Relaxed structures from a DFT study of the N vacancy at the threading edge (a-type) dislocation in AlN (P63mc)

They can include metastable forms and reference structures, such as a clean host or a free molecule. Learned potentials proposed many of the starting structures, and made any amorphous part.

The defect in the dipole's cell (Al340N339, charge -1), relaxed in r2SCAN:
679
Lattice="26.4386 0 -0.0002 1.6211 26.9622 -0.0001 0 0 9.9566" pbc="T T T"
Al 20.13 21.601 0.091
N 6.078 8.87 1.844
N 8.925 9.111 1.824
N 22.127 16.258 1.829
N 19.239 16.358 1.845
N 23.33 19.108 1.831
N 18.975 0.134 1.908
N 22.234 0.137 1.903
N 15.672 0.285 1.906
N 25.554 0.3 1.898
N 2.433 0.481 1.897
N 12.358 0.474 1.903
N 5.748 0.656 1.902
N 9.04 0.703 1.908
N 17.4 2.847 1.903
N 20.614 2.797 1.899
N 23.834 2.839 1.898
N 0.67 2.979 1.897
N 14.136 2.994 1.905
N 3.982 3.162 1.9
N 10.812 3.211 1.897
N 7.356 3.384 1.911
N 19.064 5.495 1.894
N 22.207 5.483 1.892
N 15.923 5.589 1.897
N 25.371 5.553 1.893
N 2.134 5.707 1.896
N 12.764 5.761 1.889
N 5.37 5.946 1.903
N 8.547 6.441 1.891
N 17.613 8.249 1.885
N 20.65 8.182 1.883
N 23.696 8.21 1.882
N 26.722 8.332 1.881
N 14.606 8.396 1.888
N 3.249 8.545 1.876
N 11.653 8.582 1.881
N 19.172 10.925 1.873
N 22.153 10.895 1.871
N 25.123 10.993 1.873
N 16.218 11.072 1.879
N 1.615 11.198 1.875
N 13.295 11.272 1.881
N 4.507 11.464 1.868
N 10.448 11.594 1.864
N 7.429 11.671 1.855
N 20.668 13.587 1.856
N 23.614 13.643 1.86
N 17.738 13.737 1.869
N 26.525 13.858 1.87
N 14.832 13.963 1.879
N 2.995 14.101 1.872
N 11.935 14.202 1.875
N 5.94 14.287 1.87
N 8.949 14.314 1.871
N 25.002 16.5 1.857
N 16.365 16.644 1.872
N 1.475 16.75 1.87
N 4.436 16.928 1.874
N 13.442 16.852 1.878
N 7.445 17.003 1.877
N 10.462 16.976 1.879
N 18.064 19.291 1.865
N 26.275 19.378 1.864
N 15.063 19.493 1.883
N 2.851 19.556 1.877
N 12.032 19.629 1.885
N 5.905 19.662 1.882
N 8.973 19.687 1.884
N 24.311 21.911 1.879
N 16.915 22.045 1.907
N 27.518 22.117 1.887
N 13.73 22.234 1.897
N 4.255 22.264 1.888
N 7.42 22.346 1.891
N 10.573 22.335 1.893
N 22.231 24.36 1.916
N 18.831 24.544 1.908
N 25.631 24.59 1.897
N 15.515 24.749 1.904
N 2.507 24.783 1.893
N 5.777 24.937 1.895
N 12.24 24.939 1.901
N 9.015 25.008 1.899
N 20.129 21.814 1.971
Al 21.945 18.024 2.401
Al 19.426 18.156 2.405
Al 18.999 1.942 2.481
Al 22.226 1.946 2.478
Al 15.741 2.075 2.483
Al 25.5 2.089 2.478
Al 12.453 2.246 2.489
Al 2.364 2.267 2.478
Al 5.705 2.461 2.478
Al 9.052 2.527 2.482
Al 17.472 4.646 2.484
Al 20.631 4.596 2.481
Al 23.802 4.637 2.479
Al 0.571 4.767 2.48
Al 14.312 4.782 2.49
Al 3.817 4.948 2.478
Al 7.157 5.208 2.473
Al 19.112 7.292 2.482
Al 22.181 7.278 2.48
Al 25.249 7.348 2.481
Al 16.062 7.387 2.487
Al 1.849 7.494 2.483
Al 13.05 7.548 2.495
Al 4.81 7.706 2.481
Al 10.058 7.825 2.497
Al 7.583 8.05 2.458
Al 17.655 10.043 2.48
Al 20.655 9.973 2.476
Al 23.664 10.001 2.476
Al 26.649 10.127 2.478
Al 14.693 10.196 2.483
Al 3.149 10.34 2.476
Al 11.757 10.405 2.477
Al 6.033 10.626 2.474
Al 8.918 10.795 2.473
Al 19.167 12.708 2.471
Al 22.153 12.675 2.468
Al 25.123 12.78 2.471
Al 16.226 12.868 2.476
Al 1.611 12.995 2.473
Al 13.31 13.081 2.477
Al 4.519 13.242 2.476
Al 10.419 13.349 2.481
Al 7.448 13.415 2.479
Al 20.659 15.353 2.453
Al 23.617 15.419 2.46
Al 17.735 15.528 2.465
Al 26.526 15.652 2.468
Al 14.844 15.77 2.474
Al 3.003 15.889 2.474
Al 11.924 15.981 2.48
Al 5.957 16.057 2.479
Al 8.948 16.085 2.48
Al 24.891 18.278 2.452
Al 16.5 18.445 2.465
Al 1.396 18.54 2.468
Al 13.513 18.64 2.477
Al 4.403 18.709 2.475
Al 7.445 18.782 2.478
Al 10.489 18.758 2.479
Al 22.975 20.781 2.516
Al 18.482 21.059 2.461
Al 26 21.148 2.463
Al 2.708 21.335 2.471
Al 15.276 21.275 2.473
Al 5.857 21.446 2.475
Al 12.128 21.414 2.478
Al 8.994 21.472 2.477
Al 20.452 23.554 2.462
Al 24 23.682 2.467
Al 17.124 23.823 2.474
Al 27.34 23.891 2.47
Al 4.176 24.048 2.473
Al 13.838 24.021 2.477
Al 7.409 24.136 2.476
Al 10.613 24.126 2.478
Al 22.218 26.199 2.475
Al 18.911 26.331 2.475
Al 25.551 26.376 2.475
Al 15.6 26.532 2.482
Al 2.434 26.564 2.476
Al 5.744 26.73 2.475
Al 12.278 26.738 2.479
Al 9.022 26.811 2.476
Al 11.285 4.858 2.583
N 7.535 8.018 4.319
N 6.033 10.608 4.347
N 8.911 10.773 4.327
N 20.656 15.331 4.335
N 23.648 15.379 4.339
N 17.711 15.496 4.35
N 22.135 17.948 4.284
N 19.267 18.113 4.312
N 24.964 18.251 4.326
N 22.892 20.779 4.342
N 18.998 1.968 4.391
N 22.23 1.97 4.389
N 15.736 2.108 4.392
N 25.502 2.116 4.385
N 2.363 2.295 4.387
N 12.438 2.288 4.395
N 5.706 2.489 4.395
N 9.056 2.559 4.402
N 20.632 4.607 4.383
N 23.802 4.65 4.381
N 17.472 4.658 4.385
N 0.566 4.782 4.381
N 14.302 4.801 4.387
N 3.806 4.962 4.384
N 11.155 4.972 4.364
N 7.143 5.214 4.393
N 19.113 7.288 4.375
N 22.18 7.276 4.373
N 25.244 7.343 4.371
N 16.066 7.378 4.376
N 1.833 7.482 4.368
N 13.065 7.531 4.373
N 4.776 7.68 4.36
N 10.089 7.736 4.369
N 17.648 10.027 4.368
N 20.653 9.961 4.365
N 23.669 9.987 4.364
N 26.658 10.108 4.365
N 14.685 10.175 4.371
N 3.157 10.317 4.364
N 11.749 10.373 4.372
N 19.158 12.688 4.356
N 22.157 12.656 4.353
N 16.208 12.842 4.364
N 25.142 12.754 4.357
N 1.631 12.969 4.362
N 13.292 13.053 4.37
N 4.534 13.223 4.359
N 10.404 13.327 4.357
N 7.453 13.398 4.351
N 26.553 15.622 4.355
N 14.823 15.74 4.367
N 3.022 15.869 4.362
N 5.966 16.043 4.362
N 11.908 15.961 4.366
N 8.945 16.072 4.363
N 16.442 18.423 4.357
N 1.424 18.525 4.36
N 13.49 18.625 4.371
N 4.415 18.702 4.367
N 7.446 18.778 4.37
N 10.481 18.751 4.372
N 18.438 21.041 4.383
N 25.986 21.152 4.37
N 2.705 21.343 4.377
N 15.268 21.277 4.384
N 12.125 21.418 4.383
N 5.857 21.454 4.378
N 8.993 21.478 4.38
N 20.464 23.655 4.394
N 23.995 23.706 4.386
N 17.122 23.856 4.397
N 27.337 23.915 4.383
N 13.834 24.043 4.391
N 4.176 24.069 4.383
N 10.612 24.142 4.387
N 7.41 24.154 4.385
N 22.222 26.236 4.399
N 18.906 26.383 4.393
N 25.553 26.409 4.388
N 2.436 26.595 4.386
N 15.593 26.568 4.394
N 5.747 26.757 4.389
N 9.023 26.834 4.391
N 12.274 26.766 4.394
Al 12.742 5.76 4.95
Al 5.346 5.955 4.947
Al 8.514 6.511 4.931
Al 8.909 9.062 4.943
Al 22.142 16.234 4.95
Al 19.229 16.347 4.95
Al 23.421 19.087 4.919
Al 24.264 21.902 4.933
Al 18.972 0.158 4.969
Al 22.234 0.161 4.965
Al 15.673 0.313 4.973
Al 25.551 0.326 4.965
Al 2.431 0.508 4.965
Al 12.36 0.503 4.969
Al 5.748 0.678 4.965
Al 9.041 0.72 4.965
Al 20.615 2.811 4.967
Al 17.401 2.863 4.968
Al 23.835 2.857 4.964
Al 0.667 3.001 4.963
Al 14.139 3.015 4.964
Al 3.977 3.185 4.962
Al 10.816 3.266 4.956
Al 7.352 3.405 4.96
Al 19.067 5.5 4.967
Al 22.206 5.49 4.965
Al 15.926 5.593 4.965
Al 25.366 5.561 4.962
Al 2.121 5.715 4.958
Al 17.613 8.244 4.969
Al 20.65 8.18 4.967
Al 23.695 8.207 4.965
Al 26.719 8.324 4.966
Al 14.608 8.386 4.971
Al 3.241 8.527 4.965
Al 11.642 8.553 4.965
Al 6.071 8.848 4.954
Al 19.167 10.917 4.966
Al 22.154 10.888 4.964
Al 25.131 10.979 4.965
Al 16.209 11.058 4.968
Al 1.626 11.179 4.964
Al 13.284 11.25 4.968
Al 4.518 11.446 4.963
Al 7.435 11.648 4.962
Al 10.428 11.564 4.966
Al 20.664 13.582 4.959
Al 23.625 13.625 4.96
Al 17.727 13.723 4.962
Al 26.541 13.836 4.959
Al 14.819 13.941 4.965
Al 3.011 14.082 4.963
Al 11.918 14.18 4.969
Al 5.951 14.271 4.965
Al 8.946 14.3 4.966
Al 25.019 16.479 4.95
Al 16.354 16.626 4.962
Al 1.488 16.731 4.961
Al 13.433 16.833 4.97
Al 4.445 16.915 4.966
Al 7.448 16.994 4.968
Al 10.458 16.965 4.97
Al 17.993 19.27 4.972
Al 26.298 19.365 4.956
Al 15.046 19.482 4.972
Al 2.857 19.55 4.965
Al 12.028 19.623 4.972
Al 5.907 19.66 4.968
Al 8.973 19.685 4.97
Al 19.968 21.966 5.042
Al 16.912 22.061 4.98
Al 27.5 22.125 4.959
Al 13.738 22.241 4.972
Al 4.25 22.275 4.966
Al 10.577 22.341 4.97
Al 7.421 22.354 4.968
Al 22.218 24.397 4.973
Al 18.828 24.595 4.993
Al 25.618 24.612 4.964
Al 2.5 24.806 4.966
Al 15.522 24.771 4.974
Al 5.777 24.956 4.966
Al 9.018 25.022 4.967
Al 12.243 24.954 4.97
Al 20.757 18.786 5.061
N 6.078 8.869 6.822
N 8.925 9.11 6.802
N 22.153 10.897 6.849
N 4.507 11.463 6.846
N 10.448 11.594 6.842
N 7.429 11.671 6.833
N 20.669 13.597 6.835
N 23.618 13.639 6.838
N 17.738 13.74 6.846
N 26.531 13.849 6.847
N 5.941 14.286 6.848
N 8.95 14.314 6.849
N 22.142 16.261 6.815
N 19.237 16.376 6.821
N 25.026 16.483 6.834
N 1.486 16.747 6.85
N 20.758 18.996 6.81
N 23.488 19.057 6.781
N 17.956 19.296 6.843
N 26.331 19.379 6.845
N 20.017 21.885 6.828
N 24.337 21.913 6.823
N 18.974 0.136 6.885
N 22.232 0.136 6.883
N 15.67 0.292 6.886
N 25.553 0.3 6.876
N 2.433 0.481 6.875
N 12.356 0.476 6.881
N 5.748 0.656 6.88
N 9.04 0.704 6.886
N 17.4 2.849 6.881
N 20.614 2.798 6.877
N 23.834 2.838 6.876
N 0.67 2.978 6.875
N 14.135 2.997 6.884
N 3.982 3.162 6.878
N 10.811 3.212 6.876
N 7.355 3.384 6.889
N 19.065 5.496 6.872
N 22.207 5.483 6.87
N 15.923 5.59 6.875
N 25.371 5.552 6.872
N 2.134 5.707 6.875
N 12.763 5.762 6.868
N 5.37 5.945 6.881
N 8.547 6.44 6.87
N 20.65 8.184 6.861
N 23.696 8.21 6.86
N 17.614 8.25 6.864
N 26.722 8.331 6.86
N 14.606 8.397 6.866
N 3.249 8.543 6.854
N 11.653 8.582 6.859
N 19.172 10.928 6.852
N 25.124 10.991 6.851
N 16.218 11.073 6.858
N 1.617 11.195 6.853
N 13.294 11.272 6.86
N 14.831 13.961 6.857
N 2.998 14.099 6.851
N 11.935 14.201 6.853
N 16.356 16.642 6.852
N 4.441 16.928 6.853
N 13.437 16.85 6.857
N 7.447 17.002 6.855
N 10.46 16.976 6.857
N 15.023 19.497 6.858
N 2.872 19.559 6.853
N 12.018 19.63 6.862
N 5.911 19.664 6.859
N 8.97 19.688 6.862
N 16.887 22.056 6.866
N 27.527 22.12 6.856
N 13.722 22.237 6.871
N 4.259 22.266 6.864
N 7.421 22.347 6.868
N 10.57 22.337 6.87
N 22.227 24.355 6.898
N 18.819 24.568 6.902
N 25.631 24.588 6.875
N 2.508 24.784 6.871
N 15.51 24.755 6.88
N 5.778 24.938 6.873
N 12.238 24.941 6.879
N 9.015 25.009 6.876
Al 7.583 8.049 7.436
Al 19.169 12.713 7.45
Al 22.152 12.678 7.447
Al 20.661 15.368 7.436
Al 23.631 15.41 7.443
Al 17.734 15.53 7.448
Al 26.542 15.637 7.447
Al 22.115 18.015 7.435
Al 19.292 18.164 7.44
Al 24.983 18.254 7.448
Al 18.442 21.055 7.449
Al 26.022 21.148 7.442
Al 2.714 21.337 7.446
Al 24.004 23.667 7.45
Al 27.343 23.891 7.447
Al 19 1.942 7.46
Al 22.225 1.945 7.458
Al 15.74 2.079 7.465
Al 25.5 2.089 7.457
Al 12.452 2.247 7.468
Al 2.364 2.267 7.456
Al 5.705 2.462 7.456
Al 9.051 2.528 7.46
Al 17.472 4.647 7.462
Al 20.631 4.596 7.459
Al 23.802 4.637 7.458
Al 0.571 4.767 7.458
Al 14.311 4.783 7.469
Al 3.817 4.948 7.456
Al 7.157 5.208 7.452
Al 19.112 7.293 7.46
Al 22.181 7.279 7.458
Al 25.248 7.347 7.459
Al 16.063 7.388 7.465
Al 1.849 7.493 7.461
Al 13.05 7.549 7.474
Al 4.81 7.705 7.459
Al 10.058 7.824 7.475
Al 17.656 10.045 7.458
Al 20.655 9.974 7.455
Al 23.664 10.001 7.455
Al 26.65 10.126 7.456
Al 14.694 10.197 7.461
Al 3.15 10.338 7.454
Al 11.756 10.405 7.455
Al 6.034 10.625 7.452
Al 8.918 10.795 7.451
Al 25.126 12.776 7.451
Al 16.226 12.869 7.455
Al 1.615 12.989 7.452
Al 13.309 13.079 7.455
Al 4.521 13.24 7.454
Al 10.418 13.348 7.46
Al 7.449 13.414 7.458
Al 14.838 15.765 7.454
Al 3.011 15.886 7.453
Al 11.92 15.979 7.46
Al 5.96 16.055 7.457
Al 8.948 16.084 7.459
Al 16.439 18.445 7.46
Al 1.433 18.538 7.45
Al 13.49 18.639 7.459
Al 4.415 18.709 7.454
Al 7.446 18.782 7.457
Al 10.483 18.757 7.459
Al 23.095 20.701 7.481
Al 15.262 21.277 7.454
Al 5.859 21.447 7.452
Al 12.123 21.415 7.455
Al 8.993 21.473 7.455
Al 20.441 23.538 7.49
Al 17.113 23.824 7.459
Al 4.177 24.049 7.45
Al 13.835 24.023 7.456
Al 7.409 24.137 7.453
Al 10.612 24.127 7.456
Al 22.216 26.195 7.458
Al 18.909 26.341 7.472
Al 25.551 26.374 7.454
Al 15.598 26.535 7.462
Al 2.434 26.565 7.453
Al 5.744 26.73 7.453
Al 12.277 26.739 7.457
Al 9.022 26.812 7.454
Al 11.284 4.859 7.562
N 11.156 4.971 9.342
N 25.243 7.343 9.349
N 1.832 7.482 9.346
N 4.776 7.68 9.339
N 10.089 7.736 9.347
N 7.535 8.018 9.297
N 17.649 10.026 9.346
N 20.653 9.96 9.343
N 23.668 9.988 9.342
N 26.657 10.109 9.343
N 14.686 10.175 9.349
N 3.157 10.316 9.343
N 6.033 10.608 9.325
N 8.911 10.773 9.305
N 19.159 12.688 9.334
N 22.156 12.657 9.331
N 16.209 12.842 9.343
N 25.138 12.758 9.336
N 1.631 12.967 9.341
N 13.293 13.052 9.349
N 4.534 13.222 9.338
N 10.404 13.326 9.336
N 7.453 13.398 9.33
N 20.656 15.333 9.31
N 23.636 15.391 9.32
N 17.716 15.494 9.33
N 26.554 15.616 9.335
N 14.824 15.739 9.346
N 3.023 15.868 9.341
N 5.967 16.043 9.34
N 11.908 15.961 9.345
N 8.945 16.072 9.342
N 22.109 17.988 9.298
N 19.263 18.095 9.305
N 24.975 18.238 9.331
N 1.433 18.523 9.342
N 4.418 18.701 9.347
N 7.447 18.778 9.35
N 23.109 20.767 9.26
N 18.325 21.063 9.35
N 18.998 1.958 9.371
N 22.228 1.965 9.368
N 15.741 2.096 9.372
N 25.502 2.117 9.363
N 2.364 2.297 9.365
N 12.439 2.288 9.374
N 5.707 2.49 9.373
N 9.056 2.56 9.381
N 20.632 4.604 9.361
N 23.802 4.648 9.36
N 17.472 4.654 9.364
N 0.566 4.782 9.359
N 14.304 4.797 9.365
N 3.806 4.963 9.362
N 7.143 5.214 9.371
N 19.113 7.287 9.353
N 22.18 7.275 9.351
N 16.066 7.377 9.355
N 13.065 7.529 9.352
N 11.749 10.372 9.351
N 16.432 18.42 9.351
N 13.485 18.625 9.353
N 10.48 18.75 9.352
N 26.05 21.162 9.351
N 2.724 21.344 9.354
N 15.236 21.282 9.366
N 12.116 21.419 9.361
N 5.861 21.454 9.356
N 8.992 21.478 9.358
N 20.485 23.524 9.41
N 24.02 23.703 9.368
N 17.104 23.858 9.377
N 27.349 23.92 9.362
N 13.828 24.046 9.37
N 4.18 24.071 9.362
N 10.61 24.143 9.365
N 7.411 24.155 9.363
N 22.219 26.214 9.379
N 18.917 26.344 9.384
N 25.557 26.412 9.365
N 2.438 26.599 9.364
N 15.592 26.568 9.373
N 5.748 26.758 9.367
N 9.023 26.835 9.37
N 12.273 26.768 9.373
Al 20.734 19.122 9.824
Al 18.972 0.141 9.948
Al 22.231 0.151 9.941
Al 15.681 0.293 9.95
Al 25.552 0.328 9.943
Al 2.432 0.51 9.944
Al 12.361 0.503 9.947
Al 5.749 0.679 9.943
Al 9.04 0.721 9.944
Al 20.614 2.806 9.945
Al 17.402 2.858 9.946
Al 23.834 2.855 9.942
Al 0.667 3.001 9.941
Al 14.142 3.009 9.942
Al 3.977 3.186 9.94
Al 10.817 3.265 9.934
Al 7.352 3.406 9.938
Al 19.067 5.499 9.945
Al 22.206 5.489 9.943
Al 15.927 5.591 9.944
Al 25.366 5.561 9.94
Al 2.121 5.715 9.936
Al 12.744 5.758 9.928
Al 5.346 5.955 9.926
Al 8.514 6.511 9.909
Al 17.614 8.243 9.947
Al 20.649 8.18 9.945
Al 23.694 8.207 9.944
Al 26.718 8.325 9.944
Al 14.608 8.385 9.949
Al 3.241 8.527 9.944
Al 11.642 8.552 9.944
Al 6.072 8.848 9.933
Al 8.909 9.062 9.921
Al 19.167 10.918 9.943
Al 22.154 10.889 9.942
Al 25.129 10.981 9.943
Al 16.21 11.058 9.946
Al 1.626 11.178 9.943
Al 13.284 11.25 9.946
Al 4.518 11.446 9.941
Al 7.435 11.647 9.94
Al 10.428 11.564 9.944
Al 20.665 13.587 9.935
Al 23.619 13.634 9.938
Al 17.729 13.725 9.941
Al 26.541 13.834 9.94
Al 14.82 13.941 9.944
Al 3.011 14.081 9.942
Al 11.919 14.179 9.947
Al 5.951 14.27 9.944
Al 8.947 14.3 9.944
Al 22.122 16.267 9.925
Al 19.241 16.362 9.929
Al 25.018 16.472 9.934
Al 16.36 16.624 9.94
Al 1.488 16.73 9.939
Al 13.434 16.833 9.948
Al 4.446 16.914 9.945
Al 7.449 16.993 9.947
Al 10.458 16.964 9.948
Al 23.425 19.099 9.908
Al 18.006 19.289 9.93
Al 26.306 19.371 9.933
Al 2.862 19.552 9.946
Al 5.909 19.661 9.948
Al 8.973 19.685 9.949
Al 24.338 21.906 9.918
Al 27.532 22.133 9.943
Al 4.259 22.277 9.946
Al 10.573 22.342 9.949
Al 7.422 22.355 9.947
Al 22.212 24.353 9.941
Al 25.627 24.617 9.94
Al 2.506 24.811 9.944
Al 5.778 24.958 9.945
Al 9.017 25.023 9.946
Al 12.241 24.956 9.948
Al 15.043 19.487 9.951
Al 12.026 19.624 9.951
Al 16.892 22.063 9.954
Al 13.725 22.243 9.951
Al 18.857 24.509 9.952
Al 15.52 24.772 9.951
